Relaxed structures from a DFT study of these cases:
- atomic F on the Al/Rh-terminated RhAl(110) surface; 1.3 F atoms/nm²
- subsurface interstitial F under the Al/Rh-terminated RhAl(110) surface; 1.3 F atoms/nm²
- inward diffusion of F at the Al/Rh-terminated RhAl(110) surface; 1.3 F atoms/nm²
- outward diffusion of F at the Al/Rh-terminated RhAl(110) surface; 1.3 F atoms/nm²
- the transition state for diffusion of F into the Al/Rh-terminated RhAl(110) surface; 1.3 F atoms/nm²

They can include metastable forms, forms that only their symmetry keeps from distorting, and reference structures, such as a clean host or a free molecule. Many lattices were held, and may come from another functional. Learned potentials proposed many of the starting structures, and made any amorphous part.

A slab (36 Al, 1 F and 36 Rh atoms), relaxed in rev-vdW-DF2 with the first 24 atoms held:
73
Lattice="8.9631 0 0 -2.9877 8.4505 0 0 0 24.1" pbc="T T F"
Rh 4.482 0 5.5
Al 1.992 0.704 5.5
Rh -0.498 1.408 5.5
Al 5.975 2.113 5.5
Rh 3.486 2.817 5.5
Al 0.996 3.521 5.5
Rh -1.494 4.225 5.5
Al 4.979 4.929 5.5
Rh 2.49 5.634 5.5
Al 0 6.338 5.5
Rh -2.49 7.042 5.5
Al 3.984 7.746 5.5
Al 0 0 7.613
Rh 6.473 0.704 7.613
Al 3.984 1.408 7.613
Rh 1.494 2.113 7.613
Al -0.996 2.817 7.613
Rh 5.477 3.521 7.613
Al 2.988 4.225 7.613
Rh 0.498 4.929 7.613
Al -1.992 5.634 7.613
Rh 4.482 6.338 7.613
Al 1.992 7.042 7.613
Rh -0.498 7.746 7.613
Rh 4.482 0.001 9.72
Al 1.994 0.705 9.713
Rh -0.498 1.408 9.718
Al 5.973 2.112 9.713
Rh 3.485 2.816 9.72
Al 0.998 3.521 9.713
Rh 7.468 4.225 9.716
Al 4.978 4.928 9.712
Rh 2.49 5.633 9.722
Al 0.002 6.339 9.712
Rh -2.489 7.042 9.716
Al 3.981 7.746 9.713
Rh 6.471 0.705 11.819
Rh 1.497 2.111 11.819
Al -0.995 2.818 11.834
Rh 5.477 3.519 11.818
Rh 0.5 4.93 11.813
Al -1.992 5.634 11.834
Rh 4.478 6.336 11.813
Rh -0.497 7.748 11.818
Al -2.988 8.449 11.834
Al 3.984 1.408 11.855
Al 2.992 4.214 11.855
Al 1.988 7.053 11.855
Rh 4.478 0.008 13.929
Rh -0.498 1.408 13.883
Rh 3.489 2.807 13.93
Rh -1.491 4.225 13.887
Rh 2.489 5.634 13.897
Rh 6.469 7.041 13.888
Al 1.997 0.705 13.968
Al 5.969 2.11 13.968
Al 0.997 3.524 13.958
Al 4.978 4.932 13.96
Al 0 6.336 13.959
Al 3.983 7.741 13.959
Rh 6.495 0.696 15.94
Rh 1.475 2.118 15.942
Rh 5.493 3.539 15.94
Rh -0.507 7.73 15.944
Rh 0.493 4.929 15.957
Rh 4.483 6.336 15.96
Al -0.993 2.819 16.121
Al 2.982 4.236 16.132
Al -1.991 5.634 16.141
Al 1.995 7.03 16.134
Al 5.975 8.446 16.125
Al 3.977 1.405 16.424
F 4.054 1.469 18.127

A slab (36 Al, 1 F and 36 Rh atoms), relaxed in rev-vdW-DF2 with the first 24 atoms held:
73
Lattice="8.9631 0 0 -2.9877 8.4505 0 0 0 24.1" pbc="T T F"
Rh 4.482 0 5.5
Al 1.992 0.704 5.5
Rh -0.498 1.408 5.5
Al 5.975 2.113 5.5
Rh 3.486 2.817 5.5
Al 0.996 3.521 5.5
Rh -1.494 4.225 5.5
Al 4.979 4.929 5.5
Rh 2.49 5.634 5.5
Al 0 6.338 5.5
Rh -2.49 7.042 5.5
Al 3.984 7.746 5.5
Al 0 0 7.613
Rh 6.473 0.704 7.613
Al 3.984 1.408 7.613
Rh 1.494 2.113 7.613
Al -0.996 2.817 7.613
Rh 5.477 3.521 7.613
Al 2.988 4.225 7.613
Rh 0.498 4.929 7.613
Al -1.992 5.634 7.613
Rh 4.482 6.338 7.613
Al 1.992 7.042 7.613
Rh -0.498 7.746 7.613
Rh 4.482 0.002 9.721
Al 1.993 0.705 9.711
Rh -0.497 1.409 9.717
Al 5.974 2.112 9.712
Rh 3.486 2.817 9.721
Al 0.997 3.522 9.712
Rh 7.468 4.225 9.717
Al 4.978 4.929 9.711
Rh 2.489 5.632 9.721
Al 0.001 6.338 9.712
Rh -2.49 7.042 9.717
Al 3.982 7.746 9.712
Rh 6.471 0.705 11.815
Rh 1.499 2.114 11.819
Al -0.996 2.817 11.835
Rh 5.472 3.52 11.819
Rh 0.5 4.929 11.815
Al -1.99 5.636 11.836
Rh 4.482 6.336 11.815
Al 1.992 7.042 11.848
Rh -0.498 7.748 11.815
Al 5.974 8.449 11.836
Al 3.982 1.413 11.856
Al 2.989 4.22 11.856
Rh 4.48 0 13.903
Rh 8.452 1.401 13.881
Rh -1.481 4.233 13.881
Rh 2.492 5.634 13.903
Rh -2.49 7.042 13.897
Al 1.994 0.698 13.955
Al 5.974 2.109 13.958
Rh 3.486 2.817 13.966
Al 0.997 3.525 13.959
Al 4.978 4.935 13.955
Al 0.005 6.341 13.966
Al 3.979 7.744 13.966
Rh 1.376 2.062 15.924
Rh 5.594 3.572 15.923
Rh 6.449 0.703 15.961
Rh 0.522 4.931 15.961
Rh 4.47 6.321 15.96
Rh -0.487 7.763 15.96
Al -0.996 2.818 16.148
Al -1.958 5.664 16.149
Al 5.941 8.42 16.149
Al 3.981 1.433 16.21
Al 2.99 4.2 16.209
Al 1.992 7.042 16.164
F 3.483 2.812 17.509

A slab (36 Al, 1 F and 36 Rh atoms), relaxed in rev-vdW-DF2 with the first 24 atoms held:
73
Lattice="8.9631 0 0 -2.9877 8.4505 0 0 0 24.1" pbc="T T F"
Rh 4.482 0 5.5
Al 1.992 0.704 5.5
Rh -0.498 1.408 5.5
Al 5.975 2.113 5.5
Rh 3.486 2.817 5.5
Al 0.996 3.521 5.5
Rh -1.494 4.225 5.5
Al 4.979 4.929 5.5
Rh 2.49 5.634 5.5
Al 0 6.338 5.5
Rh -2.49 7.042 5.5
Al 3.984 7.746 5.5
Al 0 0 7.613
Rh 6.473 0.704 7.613
Al 3.984 1.408 7.613
Rh 1.494 2.113 7.613
Al -0.996 2.817 7.613
Rh 5.477 3.521 7.613
Al 2.988 4.225 7.613
Rh 0.498 4.929 7.613
Al -1.992 5.634 7.613
Rh 4.482 6.338 7.613
Al 1.992 7.042 7.613
Rh -0.498 7.746 7.613
Rh 4.481 -0.001 9.719
Al 1.993 0.704 9.712
Rh 8.464 1.408 9.716
Al 5.974 2.111 9.713
Rh 3.486 2.817 9.722
Al 0.997 3.522 9.712
Rh -1.493 4.225 9.716
Al 4.977 4.929 9.713
Rh 2.49 5.634 9.72
Al 0.002 6.338 9.712
Rh -2.49 7.042 9.718
Al 3.982 7.745 9.713
Al 0 0.001 11.834
Rh 6.471 0.701 11.818
Rh 1.496 2.114 11.813
Al -0.997 2.816 11.834
Rh 5.474 3.519 11.813
Rh 0.498 4.931 11.818
Al 6.971 5.632 11.834
Rh 4.479 6.339 11.82
Rh -0.496 7.745 11.818
Al 3.987 1.397 11.855
Al 2.983 4.236 11.854
Al 1.991 7.042 11.854
Rh -0.496 1.408 13.888
Rh 3.483 2.816 13.896
Rh 7.463 4.225 13.887
Rh 2.483 5.641 13.928
Rh 6.472 7.041 13.884
Rh 1.494 8.44 13.929
Al 1.99 0.707 13.959
Al 5.973 2.113 13.958
Al 0.995 3.517 13.96
Al 4.976 4.926 13.957
Al 0.005 6.339 13.967
Al 3.977 7.744 13.968
Rh 6.477 0.718 15.944
Rh 0.476 4.907 15.939
Rh 4.491 6.33 15.943
Rh -0.53 7.75 15.939
Rh 1.489 2.112 15.96
Rh 5.478 3.519 15.956
Al 8.955 0.002 16.128
Al 3.976 1.418 16.129
Al 7.962 2.813 16.142
Al 2.99 4.214 16.131
Al 6.96 5.627 16.122
Al 2.004 7.045 16.42
F 1.794 6.98 18.113

A slab (36 Al, 1 F and 36 Rh atoms), relaxed in rev-vdW-DF2 with the first 24 atoms held:
73
Lattice="8.9631 0 0 -2.9877 8.4505 0 0 0 24.1" pbc="T T F"
Rh 4.482 0 5.5
Al 1.992 0.704 5.5
Rh -0.498 1.408 5.5
Al 5.975 2.113 5.5
Rh 3.486 2.817 5.5
Al 0.996 3.521 5.5
Rh -1.494 4.225 5.5
Al 4.979 4.929 5.5
Rh 2.49 5.634 5.5
Al 0 6.338 5.5
Rh -2.49 7.042 5.5
Al 3.984 7.746 5.5
Al 0 0 7.613
Rh 6.473 0.704 7.613
Al 3.984 1.408 7.613
Rh 1.494 2.113 7.613
Al -0.996 2.817 7.613
Rh 5.477 3.521 7.613
Al 2.988 4.225 7.613
Rh 0.498 4.929 7.613
Al -1.992 5.634 7.613
Rh 4.482 6.338 7.613
Al 1.992 7.042 7.613
Rh -0.498 7.746 7.613
Rh 4.48 0 9.717
Al 1.99 0.704 9.711
Rh -0.498 1.407 9.72
Al 5.977 2.113 9.712
Rh 3.486 2.817 9.717
Al 0.995 3.521 9.712
Rh -1.493 4.227 9.722
Al 4.981 4.93 9.712
Rh 2.491 5.634 9.718
Al -0.001 6.337 9.712
Rh -2.49 7.042 9.721
Al 3.985 7.747 9.712
Rh 6.475 0.704 11.815
Al 3.984 1.41 11.835
Rh 1.493 2.111 11.815
Al 7.966 2.816 11.848
Rh 5.476 3.522 11.816
Al 2.985 4.223 11.837
Rh 0.496 4.93 11.817
Rh 4.486 6.339 11.82
Al 1.991 7.042 11.836
Rh -0.503 7.745 11.818
Al 6.968 5.639 11.855
Al -2.987 8.445 11.855
Rh 4.494 0.008 13.88
Rh -0.497 1.408 13.902
Rh 3.484 2.816 13.897
Rh 7.466 4.226 13.902
Rh 2.477 5.627 13.885
Al 1.988 0.71 13.953
Al 5.98 2.115 13.967
Al 0.99 3.518 13.965
Al 4.981 4.923 13.955
Al -0.002 6.335 13.959
Rh 6.47 7.041 13.966
Al 3.984 7.751 13.958
Rh 4.345 6.282 15.926
Rh -0.398 7.794 15.921
Rh 6.495 0.702 15.959
Rh 1.48 2.096 15.961
Rh 5.486 3.538 15.957
Rh 0.471 4.925 15.962
Al 4.011 1.437 16.148
Al 1.977 7.042 16.148
Al 7.964 2.815 16.162
Al 2.945 4.188 16.153
Al -1.991 5.662 16.206
Al 5.981 8.426 16.205
F 6.36 6.996 17.505

A slab (36 Al, 1 F and 36 Rh atoms), relaxed in rev-vdW-DF2 with the first 24 atoms held:
73
Lattice="8.9631 0 0 -2.9877 8.4505 0 0 0 24.1" pbc="T T F"
Rh 4.482 0 5.5
Al 1.992 0.704 5.5
Rh -0.498 1.408 5.5
Al 5.975 2.113 5.5
Rh 3.486 2.817 5.5
Al 0.996 3.521 5.5
Rh -1.494 4.225 5.5
Al 4.979 4.929 5.5
Rh 2.49 5.634 5.5
Al 0 6.338 5.5
Rh -2.49 7.042 5.5
Al 3.984 7.746 5.5
Al 0 0 7.613
Rh 6.473 0.704 7.613
Al 3.984 1.408 7.613
Rh 1.494 2.113 7.613
Al -0.996 2.817 7.613
Rh 5.477 3.521 7.613
Al 2.988 4.225 7.613
Rh 0.498 4.929 7.613
Al -1.992 5.634 7.613
Rh 4.482 6.338 7.613
Al 1.992 7.042 7.613
Rh -0.498 7.746 7.613
Al 1.965 0.697 9.707
Rh -0.476 1.419 9.697
Al 5.975 2.112 9.727
Rh 3.466 2.822 9.723
Al 0.987 3.52 9.736
Rh -1.47 4.232 9.691
Al 4.969 4.957 9.694
Rh 2.472 5.627 9.737
Al -0.003 6.331 9.735
Rh -2.485 7.042 9.722
Al 3.994 7.719 9.697
Rh 1.482 8.436 9.726
Rh 6.587 0.593 11.708
Al 3.802 1.352 11.707
Rh 5.492 3.679 11.699
Al 6.952 5.649 11.85
Rh 1.454 2.108 11.871
Al 7.914 2.802 11.856
Al 2.964 4.212 11.908
Rh 0.464 4.915 11.857
Rh 4.444 6.324 11.852
Al 1.973 7.036 11.907
Rh -0.52 7.728 11.871
Al 5.979 8.422 11.855
F 4.975 1.773 13.025
Rh 8.415 1.362 13.93
Rh 7.382 4.218 13.926
Rh 6.407 7.015 13.943
Al 4.892 4.889 14.004
Rh 2.405 5.602 13.967
Al 3.902 7.722 14.006
Al 1.938 0.674 14.07
Rh 3.219 2.903 14.129
Al 0.859 3.504 14.064
Al -0.097 6.276 14.058
Rh 1.361 8.22 14.125
Al 6.136 2.15 14.32
Rh 4.386 6.299 16.016
Rh 6.379 0.61 16.102
Rh 1.333 2.056 16.103
Rh 5.344 3.521 16.092
Rh 0.368 4.881 16.069
Rh -0.644 7.687 16.095
Al 3.871 1.365 16.238
Al 6.857 5.597 16.211
Al 5.875 8.397 16.206
Al 2.835 4.219 16.277
Al 1.878 6.946 16.277
Al 7.867 2.787 16.357

A slab (36 Al, 1 F and 36 Rh atoms), relaxed in rev-vdW-DF2 with the first 24 atoms held:
73
Lattice="8.9631 0 0 -2.9877 8.4505 0 0 0 24.1" pbc="T T F"
Rh 4.482 0 5.5
Al 1.992 0.704 5.5
Rh -0.498 1.408 5.5
Al 5.975 2.113 5.5
Rh 3.486 2.817 5.5
Al 0.996 3.521 5.5
Rh -1.494 4.225 5.5
Al 4.979 4.929 5.5
Rh 2.49 5.634 5.5
Al 0 6.338 5.5
Rh -2.49 7.042 5.5
Al 3.984 7.746 5.5
Al 0 0 7.613
Rh 6.473 0.704 7.613
Al 3.984 1.408 7.613
Rh 1.494 2.113 7.613
Al -0.996 2.817 7.613
Rh 5.477 3.521 7.613
Al 2.988 4.225 7.613
Rh 0.498 4.929 7.613
Al -1.992 5.634 7.613
Rh 4.482 6.338 7.613
Al 1.992 7.042 7.613
Rh -0.498 7.746 7.613
Al 5.988 2.069 9.647
Al 4.965 4.973 9.647
Al 1.986 0.703 9.74
Rh 8.463 1.402 9.739
Rh 3.434 2.798 9.684
Al 0.996 3.52 9.738
Rh -1.437 4.245 9.676
Rh 2.489 5.639 9.74
Al 0.004 6.34 9.74
Rh -2.488 7.048 9.742
Rh 1.49 8.444 9.742
Al 3.982 7.746 9.758
Rh 5.496 3.528 11.463
Rh 6.457 0.732 11.874
Al 3.969 1.433 11.88
Rh 1.467 2.103 11.851
Al 7.956 2.842 11.885
Al 2.996 4.196 11.884
Rh 0.516 4.937 11.854
Al -1.981 5.613 11.879
Rh 4.492 6.308 11.875
Al 2.007 7.048 11.892
Rh -0.499 7.746 11.865
Al 5.955 8.443 11.887
F 5.401 3.496 13.62
Rh 4.472 0.011 13.967
Al 1.951 0.681 14.047
Rh 8.452 1.41 13.969
Rh 3.273 2.733 14.048
Rh -1.338 4.294 14.03
Rh 2.499 5.622 13.97
Al 0.028 6.35 14.044
Rh -2.486 7.038 13.965
Al 0.977 3.521 14.068
Al 3.978 7.744 14.074
Al 6.051 1.92 14.239
Al 4.924 5.133 14.239
Rh -0.5 7.743 16.042
Rh 1.425 2.084 16.106
Rh 0.547 4.954 16.096
Rh 6.481 0.66 16.178
Rh 4.463 6.38 16.179
Al 3.964 1.409 16.275
Al -1.003 2.835 16.277
Rh 5.486 3.526 16.284
Al 2.986 4.207 16.274
Al -1.977 5.634 16.279
Al 1.973 7.046 16.254
Al -2.976 8.441 16.257

A slab (36 Al, 1 F and 36 Rh atoms), relaxed in rev-vdW-DF2 with the first 24 atoms held:
73
Lattice="8.9631 0 0 -2.9877 8.4505 0 0 0 24.1" pbc="T T F"
Rh 4.482 0 5.5
Al 1.992 0.704 5.5
Rh -0.498 1.408 5.5
Al 5.975 2.113 5.5
Rh 3.486 2.817 5.5
Al 0.996 3.521 5.5
Rh -1.494 4.225 5.5
Al 4.979 4.929 5.5
Rh 2.49 5.634 5.5
Al 0 6.338 5.5
Rh -2.49 7.042 5.5
Al 3.984 7.746 5.5
Al 0 0 7.613
Rh 6.473 0.704 7.613
Al 3.984 1.408 7.613
Rh 1.494 2.113 7.613
Al -0.996 2.817 7.613
Rh 5.477 3.521 7.613
Al 2.988 4.225 7.613
Rh 0.498 4.929 7.613
Al -1.992 5.634 7.613
Rh 4.482 6.338 7.613
Al 1.992 7.042 7.613
Rh -0.498 7.746 7.613
Rh 2.49 5.634 9.648
Rh 4.476 0.022 9.713
Al 1.986 0.704 9.741
Rh -0.498 1.408 9.741
Al 5.981 2.113 9.741
Rh 3.491 2.795 9.713
Al 0.985 3.527 9.729
Rh 7.432 4.21 9.696
Al 4.978 4.942 9.732
Al 0.002 6.325 9.732
Rh -2.452 7.057 9.696
Al 3.995 7.74 9.729
Al 3.059 4.013 11.798
Rh 0.311 4.854 11.809
Rh 4.669 6.413 11.81
Al 1.921 7.255 11.798
Al 0.026 0.016 11.888
Rh 6.485 0.705 11.872
Al 3.984 1.408 11.918
Rh 1.482 2.112 11.872
Al 7.941 2.8 11.888
Rh 5.477 3.524 11.873
Al -1.992 5.634 11.891
Rh -0.497 7.743 11.874
F 2.488 5.633 12.352
Al 2.007 0.713 14.039
Rh -0.498 1.408 13.964
Al 5.961 2.104 14.039
Rh 3.474 2.843 13.987
Rh 7.436 4.213 13.989
Rh -2.456 7.054 13.989
Rh 1.506 8.424 13.987
Al 0.974 3.556 14.078
Al 4.965 4.972 14.084
Al 0.015 6.295 14.084
Al 4.006 7.711 14.079
Rh 2.491 5.634 14.546
Rh 6.468 0.702 16.05
Rh 1.499 2.115 16.05
Rh 5.46 3.511 16.058
Rh -0.48 7.756 16.058
Al 0.021 0.024 16.215
Al 7.947 2.792 16.215
Rh 0.392 4.881 16.184
Al -1.991 5.633 16.224
Rh 4.589 6.386 16.184
Al 3.984 1.408 16.257
Al 3.008 4.162 16.441
Al 1.972 7.105 16.441

A slab (36 Al, 1 F and 36 Rh atoms), relaxed in rev-vdW-DF2 with the first 24 atoms held:
73
Lattice="8.9631 0 0 -2.9877 8.4505 0 0 0 24.1" pbc="T T F"
Rh 4.482 0 5.5
Al 1.992 0.704 5.5
Rh -0.498 1.408 5.5
Al 5.975 2.113 5.5
Rh 3.486 2.817 5.5
Al 0.996 3.521 5.5
Rh -1.494 4.225 5.5
Al 4.979 4.929 5.5
Rh 2.49 5.634 5.5
Al 0 6.338 5.5
Rh -2.49 7.042 5.5
Al 3.984 7.746 5.5
Al 0 0 7.613
Rh 6.473 0.704 7.613
Al 3.984 1.408 7.613
Rh 1.494 2.113 7.613
Al -0.996 2.817 7.613
Rh 5.477 3.521 7.613
Al 2.988 4.225 7.613
Rh 0.498 4.929 7.613
Al -1.992 5.634 7.613
Rh 4.482 6.338 7.613
Al 1.992 7.042 7.613
Rh -0.498 7.746 7.613
Rh 4.482 0 9.716
Al 1.99 0.704 9.713
Rh -0.498 1.409 9.72
Al 5.977 2.113 9.713
Rh 3.485 2.816 9.718
Al 0.994 3.52 9.713
Rh -1.494 4.224 9.72
Al 4.981 4.929 9.713
Rh 2.489 5.633 9.716
Al -0.002 6.336 9.712
Rh -2.49 7.042 9.722
Al 3.985 7.747 9.712
Rh 6.474 0.706 11.818
Al 3.983 1.407 11.834
Rh 1.491 2.113 11.819
Rh 5.479 3.52 11.819
Al 2.987 4.226 11.834
Rh 0.496 4.927 11.818
Rh 4.484 6.339 11.813
Al 1.991 7.042 11.833
Rh -0.501 7.745 11.813
Al 8.958 0.011 11.855
Al -0.997 2.816 11.855
Al -1.988 5.622 11.855
Rh 4.477 0 13.887
Rh 8.461 1.417 13.929
Rh 3.485 2.817 13.883
Rh -1.491 4.217 13.928
Rh 2.492 5.633 13.886
Rh 6.472 7.042 13.897
Al 1.99 0.701 13.959
Al 5.981 2.114 13.968
Al 0.989 3.519 13.968
Al 4.979 4.933 13.958
Al -0.001 6.34 13.959
Al 3.984 7.743 13.959
Rh 6.459 0.685 15.941
Rh 1.512 2.106 15.942
Rh 5.456 3.527 15.941
Rh 0.507 4.946 15.942
Rh 4.477 6.337 15.958
Rh -0.495 7.746 15.957
Al 3.98 1.405 16.123
Al 2.987 4.229 16.123
Al 6.965 5.644 16.134
Al 1.99 7.041 16.14
Al 5.978 8.438 16.133
Al 7.965 2.816 16.43
F 7.959 2.797 18.136

A slab (36 Al, 1 F and 36 Rh atoms), relaxed in rev-vdW-DF2 with the first 24 atoms held:
73
Lattice="8.9631 0 0 -2.9877 8.4505 0 0 0 24.1" pbc="T T F"
Rh 4.482 0 5.5
Al 1.992 0.704 5.5
Rh -0.498 1.408 5.5
Al 5.975 2.113 5.5
Rh 3.486 2.817 5.5
Al 0.996 3.521 5.5
Rh -1.494 4.225 5.5
Al 4.979 4.929 5.5
Rh 2.49 5.634 5.5
Al 0 6.338 5.5
Rh -2.49 7.042 5.5
Al 3.984 7.746 5.5
Al 0 0 7.613
Rh 6.473 0.704 7.613
Al 3.984 1.408 7.613
Rh 1.494 2.113 7.613
Al -0.996 2.817 7.613
Rh 5.477 3.521 7.613
Al 2.988 4.225 7.613
Rh 0.498 4.929 7.613
Al -1.992 5.634 7.613
Rh 4.482 6.338 7.613
Al 1.992 7.042 7.613
Rh -0.498 7.746 7.613
Rh 4.482 0.001 9.72
Al 1.994 0.705 9.712
Rh -0.498 1.409 9.718
Al 5.973 2.112 9.713
Rh 3.485 2.816 9.721
Al 0.998 3.522 9.712
Rh 7.468 4.225 9.716
Al 4.978 4.928 9.712
Rh 2.49 5.634 9.722
Al 0.002 6.34 9.712
Rh -2.489 7.043 9.716
Al 3.982 7.747 9.713
Rh 6.471 0.706 11.819
Rh 1.497 2.112 11.819
Al -0.996 2.819 11.834
Rh 5.476 3.52 11.819
Rh 0.5 4.932 11.812
Al -1.992 5.635 11.834
Rh 4.478 6.337 11.813
Rh -0.497 7.75 11.818
Al 5.975 8.449 11.834
Al 3.984 1.409 11.856
Al 2.992 4.215 11.854
Al 1.988 7.054 11.855
Rh 4.478 0.01 13.932
Rh -0.498 1.409 13.883
Rh 3.489 2.808 13.93
Rh -1.491 4.226 13.886
Rh 2.489 5.634 13.897
Rh 6.469 7.042 13.887
Al 1.996 0.705 13.968
Al 5.969 2.111 13.968
Al 0.996 3.525 13.957
Al 4.978 4.933 13.961
Al 0 6.336 13.958
Al 3.983 7.743 13.96
Rh 6.498 0.699 15.94
Rh 1.475 2.12 15.942
Rh 5.492 3.54 15.941
Rh -0.512 7.728 15.943
Rh 0.494 4.929 15.957
Rh 4.482 6.338 15.96
Al -0.993 2.822 16.121
Al 2.982 4.236 16.132
Al 6.97 5.634 16.142
Al 1.995 7.029 16.131
Al 5.974 8.447 16.126
Al 3.974 1.406 16.417
F 4.046 1.408 18.121

A slab (36 Al, 1 F and 36 Rh atoms), relaxed in rev-vdW-DF2 with the first 24 atoms held:
73
Lattice="8.9631 0 0 -2.9877 8.4505 0 0 0 24.1" pbc="T T F"
Rh 4.482 0 5.5
Al 1.992 0.704 5.5
Rh -0.498 1.408 5.5
Al 5.975 2.113 5.5
Rh 3.486 2.817 5.5
Al 0.996 3.521 5.5
Rh -1.494 4.225 5.5
Al 4.979 4.929 5.5
Rh 2.49 5.634 5.5
Al 0 6.338 5.5
Rh -2.49 7.042 5.5
Al 3.984 7.746 5.5
Al 0 0 7.613
Rh 6.473 0.704 7.613
Al 3.984 1.408 7.613
Rh 1.494 2.113 7.613
Al -0.996 2.817 7.613
Rh 5.477 3.521 7.613
Al 2.988 4.225 7.613
Rh 0.498 4.929 7.613
Al -1.992 5.634 7.613
Rh 4.482 6.338 7.613
Al 1.992 7.042 7.613
Rh -0.498 7.746 7.613
Al 1.989 0.698 9.734
Rh -0.494 1.41 9.722
Al 5.984 2.087 9.699
Rh 3.473 2.801 9.723
Al 0.969 3.515 9.709
Rh -1.475 4.236 9.699
Al 4.98 4.929 9.726
Rh 2.471 5.638 9.724
Al -0.008 6.336 9.737
Rh -2.463 7.05 9.688
Al 3.973 7.774 9.692
Rh 1.477 8.444 9.738
Rh 5.58 3.417 11.714
Al 2.819 4.162 11.707
Rh 4.506 6.494 11.691
Al 8.946 0.019 11.848
Rh 6.436 0.692 11.851
Al 3.965 1.404 11.905
Rh 1.47 2.096 11.869
Al 7.968 2.792 11.855
Rh 0.464 4.925 11.87
Al 6.922 5.62 11.855
Al 1.971 7.029 11.91
Rh -0.531 7.734 11.856
F 3.957 4.634 13.045
Rh 8.398 1.385 13.942
Rh 7.423 4.179 13.928
Rh 6.386 7.039 13.925
Al 5.893 2.091 14.004
Al 3.894 7.708 14.002
Rh 1.409 8.423 13.966
Al 1.896 0.647 14.056
Rh 3.357 2.592 14.113
Al 0.945 3.494 14.071
Rh 2.21 5.727 14.142
Al -0.142 6.326 14.066
Al 5.154 4.964 14.315
Rh 6.376 0.667 16.014
Rh 1.351 2.059 16.09
Rh 5.382 3.428 16.101
Rh 0.327 4.874 16.107
Rh 4.349 6.339 16.087
Rh -0.629 7.703 16.069
Al 7.865 2.764 16.206
Al 2.873 4.186 16.237
Al 5.859 8.417 16.207
Al 3.869 1.32 16.274
Al 1.835 7.039 16.282
Al 6.868 5.61 16.36

A slab (36 Al, 1 F and 36 Rh atoms), relaxed in rev-vdW-DF2 with the first 24 atoms held:
73
Lattice="8.9631 0 0 -2.9877 8.4505 0 0 0 24.1" pbc="T T F"
Rh 4.482 0 5.5
Al 1.992 0.704 5.5
Rh -0.498 1.408 5.5
Al 5.975 2.113 5.5
Rh 3.486 2.817 5.5
Al 0.996 3.521 5.5
Rh -1.494 4.225 5.5
Al 4.979 4.929 5.5
Rh 2.49 5.634 5.5
Al 0 6.338 5.5
Rh -2.49 7.042 5.5
Al 3.984 7.746 5.5
Al 0 0 7.613
Rh 6.473 0.704 7.613
Al 3.984 1.408 7.613
Rh 1.494 2.113 7.613
Al -0.996 2.817 7.613
Rh 5.477 3.521 7.613
Al 2.988 4.225 7.613
Rh 0.498 4.929 7.613
Al -1.992 5.634 7.613
Rh 4.482 6.338 7.613
Al 1.992 7.042 7.613
Rh -0.498 7.746 7.613
Al 5.987 2.07 9.648
Al 4.964 4.972 9.648
Al 1.985 0.703 9.741
Rh 8.462 1.401 9.738
Rh 3.436 2.799 9.689
Al 0.995 3.519 9.738
Rh -1.435 4.246 9.673
Rh 2.486 5.639 9.741
Al 0.004 6.34 9.74
Rh -2.489 7.048 9.741
Rh 1.489 8.443 9.742
Al 3.98 7.745 9.758
Rh 5.517 3.536 11.465
Rh 6.452 0.731 11.874
Al 3.964 1.432 11.881
Rh 1.462 2.101 11.851
Al 7.955 2.838 11.885
Al 2.992 4.193 11.884
Rh 0.511 4.935 11.857
Al -1.983 5.615 11.879
Rh 4.488 6.306 11.875
Al 2.003 7.046 11.896
Rh -0.501 7.744 11.865
Al 5.951 8.441 11.885
F 5.319 3.462 13.608
Rh 4.467 0.013 13.969
Rh 8.448 1.403 13.969
Rh -1.369 4.284 14.024
Rh 2.494 5.615 13.971
Al 0.019 6.344 14.043
Rh 6.471 7.038 13.964
Al 1.94 0.671 14.05
Rh 3.24 2.723 14.071
Al 0.955 3.52 14.07
Al 3.969 7.739 14.072
Al 6.06 1.927 14.235
Al 4.934 5.127 14.234
Rh -0.506 7.738 16.043
Rh 1.408 2.077 16.115
Rh 0.534 4.95 16.093
Rh 6.472 0.656 16.173
Rh 4.454 6.374 16.173
Al 3.959 1.405 16.275
Al 7.951 2.834 16.283
Rh 5.49 3.529 16.275
Al 2.977 4.207 16.275
Al -1.984 5.632 16.284
Al 1.967 7.041 16.253
Al 5.978 8.432 16.257
